Relaxed crystal structures

Ca2ZnSn3 (P63/mmc), relaxed in r2SCAN:
{"group": "P6_3/mmc", "cell": {"a": 4.53, "c": 18.634}, "sites": [["Ca", "4e", 0, 0, 0.1376], ["Zn", "2c", "1/3", "2/3", 0.25], ["Sn", "2d", "1/3", "2/3", 0.75], ["Sn", "4f", "1/3", "2/3", 0.0339]]}

SrZnSn2 (P21/m), relaxed in r2SCAN:
{"group": "P2_1/m", "cell": {"a": 4.98, "b": 4.545, "c": 9.962, "beta": 104.06}, "sites": [["Sr", "2e", 0.1331, 0.25, 0.212], ["Zn", "2e", 0.3426, 0.25, 0.6549], ["Sn", "2e", 0.3732, 0.25, 0.922], ["Sn", "2e", 0.7615, 0.25, 0.5046]]}

CeZnSn (P63/mmc), relaxed in r2SCAN:
{"group": "P6_3/mmc", "cell": {"a": 4.561, "c": 16.997}, "sites": [["Ce", "2a", 0, 0, 0], ["Ce", "2b", 0, 0, 0.25], ["Zn", "4f", "1/3", "2/3", 0.1582], ["Sn", "4f", "1/3", "2/3", 0.6173]]}

Sr2ZnSn3 (P63/mmc), relaxed in r2SCAN:
{"group": "P6_3/mmc", "cell": {"a": 4.614, "c": 19.818}, "sites": [["Sr", "4e", 0, 0, 0.1352], ["Zn", "2c", "1/3", "2/3", 0.25], ["Sn", "2d", "1/3", "2/3", 0.75], ["Sn", "4f", "1/3", "2/3", 0.0303]]}

RbZnSn3 (Cmcm), relaxed in r2SCAN:
{"group": "Cmcm", "cell": {"a": 7.13, "b": 11.536, "c": 7.068}, "sites": [["Rb", "4c", 0, 0.242, 0.25], ["Zn", "4c", 0, 0.6262, 0.25], ["Sn", "4c", 0, 0.8621, 0.25], ["Sn", "8e", 0.2676, 0, 0]]}

TiZn2Sn (P4/mmm), relaxed in r2SCAN:
{"group": "P4/mmm", "cell": {"a": 4.024, "c": 4.089}, "sites": [["Ti", "1a", 0, 0, 0], ["Zn", "2e", 0, 0.5, 0.5], ["Sn", "1c", 0.5, 0.5, 0]]}

HfZn2Sn (P4/mmm), relaxed in r2SCAN:
{"group": "P4/mmm", "cell": {"a": 4.155, "c": 4.122}, "sites": [["Hf", "1a", 0, 0, 0], ["Zn", "2e", 0, 0.5, 0.5], ["Sn", "1c", 0.5, 0.5, 0]]}

SrZnSn2 (Cmcm), relaxed in r2SCAN:
{"group": "Cmcm", "cell": {"a": 4.827, "b": 19.167, "c": 4.741}, "sites": [["Sr", "4c", 0, 0.104, 0.25], ["Zn", "4c", 0, 0.3238, 0.25], ["Sn", "4c", 0, 0.4594, 0.25], ["Sn", "4c", 0, 0.7498, 0.25]]}
